Relaxed structures: Sr4Sb3

One point defect at a time was put into Sr4Sb3: Sb-on-Sr antisite; Sb vacancy. The perfect cell has 28 atoms. Its lattice was held, and the atoms relaxed.

Sr4Sb3 (I-43d), relaxed in r2SCAN (our DFT code):
{"group": "I-43d", "cell": {"a": 10.001}, "sites": [["Sb", "12a", 0, 0.25, 0.375], ["Sr", "16c", 0.0726, 0.0726, 0.0726]]}

Sr4Sb3 (I-43d), relaxed in PBEsol (VASP):
{"group": "I-43d", "cell": {"a": 9.871}, "sites": [["Sb", "12a", 0, 0.25, 0.375], ["Sr", "16c", 0.0731, 0.0731, 0.0731]]}

Sr4Sb3 (I-43d), relaxed in rMS-RPBEl (VASP):
{"group": "I-43d", "cell": {"a": 10.117}, "sites": [["Sb", "12a", 0, 0.25, 0.375], ["Sr", "16c", 0.0717, 0.0717, 0.0717]]}

Sr4Sb3 (I-43d), relaxed in LDA (SIESTA):
{"group": "I-43d", "cell": {"a": 9.766}, "sites": [["Sb", "12a", 0, 0.25, 0.375], ["Sr", "16c", 0.0737, 0.0737, 0.0737]]}

A neutral Sb-on-Sr antisite in Sr4Sb3 (I-43d), 28-atom cell, relaxed in r2SCAN (our DFT code):
{"group": "R3", "cell": {"a": 14.143, "c": 17.321}, "sites": [["Sb", "3a", 0, 0, 0.2257], ["Sb", "9b", 0.1585, 0.4481, 0.697], ["Sb", "9b", 0.1586, 0.7024, 0.4555], ["Sb", "9b", 0.166, 0.4517, 0.2053], ["Sb", "9b", 0.1787, 0.716, 0.9628], ["Sr", "3a", 0, 0, 0.4366], ["Sr", "3a", 0, 0, 0.6799], ["Sr", "3a", 0, 0, 0.9274], ["Sr", "9b", 0.0472, 0.4541, 0.024], ["Sr", "9b", 0.0482, 0.4472, 0.5196], ["Sr", "9b", 0.0529, 0.5994, 0.2678], ["Sr", "9b", 0.0604, 0.8052, 0.1115]]}

A neutral Sb-on-Sr antisite in Sr4Sb3 (I-43d), 28-atom cell, relaxed in PBEsol (VASP):
{"group": "R3", "cell": {"a": 13.959, "c": 17.097}, "sites": [["Sb", "3a", 0, 0, 0.2195], ["Sb", "9b", 0.1589, 0.4485, 0.6984], ["Sb", "9b", 0.1596, 0.703, 0.4559], ["Sb", "9b", 0.1658, 0.4525, 0.2056], ["Sb", "9b", 0.177, 0.7157, 0.9625], ["Sr", "3a", 0, 0, 0.4346], ["Sr", "3a", 0, 0, 0.6786], ["Sr", "3a", 0, 0, 0.9277], ["Sr", "9b", 0.0478, 0.4543, 0.024], ["Sr", "9b", 0.0485, 0.4474, 0.5202], ["Sr", "9b", 0.0525, 0.6003, 0.2687], ["Sr", "9b", 0.0612, 0.803, 0.1112]]}

A neutral Sb-on-Sr antisite in Sr4Sb3 (I-43d), 28-atom cell, relaxed in rMS-RPBEl (VASP):
{"group": "R3", "cell": {"a": 14.308, "c": 17.523}, "sites": [["Sb", "3a", 0, 0, 0.2272], ["Sb", "9b", 0.1574, 0.4471, 0.6964], ["Sb", "9b", 0.1578, 0.7015, 0.4552], ["Sb", "9b", 0.1659, 0.451, 0.2048], ["Sb", "9b", 0.1807, 0.7172, 0.9634], ["Sr", "3a", 0, 0, 0.4375], ["Sr", "3a", 0, 0, 0.6813], ["Sr", "3a", 0, 0, 0.9287], ["Sr", "9b", 0.0468, 0.4554, 0.0237], ["Sr", "9b", 0.0475, 0.4473, 0.5193], ["Sr", "9b", 0.0525, 0.5983, 0.2669], ["Sr", "9b", 0.0604, 0.8075, 0.1121]]}

A neutral Sb-on-Sr antisite in Sr4Sb3 (I-43d), 28-atom cell, relaxed in LDA (SIESTA):
{"group": "R3", "cell": {"a": 13.811, "c": 16.914}, "sites": [["Sb", "3a", 0, 0, 0.2101], ["Sb", "9b", 0.1606, 0.4503, 0.7006], ["Sb", "9b", 0.161, 0.7041, 0.4565], ["Sb", "9b", 0.1661, 0.4539, 0.2062], ["Sb", "9b", 0.1756, 0.714, 0.9612], ["Sr", "3a", 0, 0, 0.4322], ["Sr", "3a", 0, 0, 0.6777], ["Sr", "3a", 0, 0, 0.928], ["Sr", "9b", 0.048, 0.4531, 0.0244], ["Sr", "9b", 0.0493, 0.4481, 0.5212], ["Sr", "9b", 0.0524, 0.6007, 0.27], ["Sr", "9b", 0.0621, 0.7994, 0.1107]]}

A neutral Sb vacancy in Sr4Sb3 (I-43d), 28-atom cell, relaxed in r2SCAN (our DFT code):
{"group": "P-4", "cell": {"a": 10.001, "c": 10.001}, "sites": [["Sb", "1a", 0, 0, 0], ["Sb", "2g", 0, 0.5, 0.237], ["Sb", "4h", 0.1382, 0.2571, 0.6205], ["Sb", "4h", 0.2593, 0.6228, 0.8526], ["Sr", "4h", 0.0608, 0.3205, 0.9401], ["Sr", "4h", 0.0712, 0.1803, 0.3013], ["Sr", "4h", 0.1606, 0.5802, 0.5424], ["Sr", "4h", 0.312, 0.5809, 0.1718]]}

A neutral Sb vacancy in Sr4Sb3 (I-43d), 28-atom cell, relaxed in PBEsol (VASP):
{"group": "P-4", "cell": {"a": 9.871, "c": 9.871}, "sites": [["Sb", "1a", 0, 0, 0], ["Sb", "2g", 0, 0.5, 0.2384], ["Sb", "4h", 0.1361, 0.2563, 0.6216], ["Sb", "4h", 0.2587, 0.623, 0.8534], ["Sr", "4h", 0.062, 0.3211, 0.9418], ["Sr", "4h", 0.0721, 0.179, 0.3018], ["Sr", "4h", 0.1627, 0.579, 0.5417], ["Sr", "4h", 0.3129, 0.5813, 0.1732]]}

A neutral Sb vacancy in Sr4Sb3 (I-43d), 28-atom cell, relaxed in rMS-RPBEl (VASP):
{"group": "P-4", "cell": {"a": 10.117, "c": 10.117}, "sites": [["Sb", "1a", 0, 0, 0], ["Sb", "2g", 0, 0.5, 0.2368], ["Sb", "4h", 0.1389, 0.2576, 0.6206], ["Sb", "4h", 0.2595, 0.6227, 0.852], ["Sr", "4h", 0.0591, 0.3193, 0.939], ["Sr", "4h", 0.0701, 0.1817, 0.3023], ["Sr", "4h", 0.162, 0.5794, 0.5429], ["Sr", "4h", 0.3111, 0.5799, 0.1703]]}

A neutral Sb vacancy in Sr4Sb3 (I-43d), 28-atom cell, relaxed in LDA (SIESTA):
{"group": "P-4", "cell": {"a": 9.766, "c": 9.766}, "sites": [["Sb", "1a", 0, 0, 0], ["Sb", "2g", 0, 0.5, 0.239], ["Sb", "4h", 0.1358, 0.2562, 0.6214], ["Sb", "4h", 0.2588, 0.6233, 0.854], ["Sr", "4h", 0.0633, 0.3219, 0.9427], ["Sr", "4h", 0.0726, 0.1778, 0.3013], ["Sr", "4h", 0.1626, 0.5791, 0.5417], ["Sr", "4h", 0.3134, 0.5821, 0.1742]]}
